Relaxed structures from a DFT study of gaseous CBr; name: bromomethylidyne radical

They can include metastable forms and fragments. An ion may have rearranged or come apart. Learned potentials proposed many of the starting structures.

The neutral form of CBr (1 Br and 1 C atoms, doublet), relaxed in ωB97X-D3(BJ):
2
pbc="F F F"
C -0.718 0.071 0.547
Br 0.718 -0.071 -0.547

The cation of CBr (1 Br and 1 C atoms, charge +1, singlet), relaxed in ωB97X-D3(BJ):
2
pbc="F F F"
C -0.685 0.072 0.486
Br 0.685 -0.072 -0.486

The anion of CBr (1 Br and 1 C atoms, charge -1, triplet), relaxed in ωB97X-D3(BJ):
2
pbc="F F F"
C -0.824 0.104 0.594
Br 0.824 -0.104 -0.594
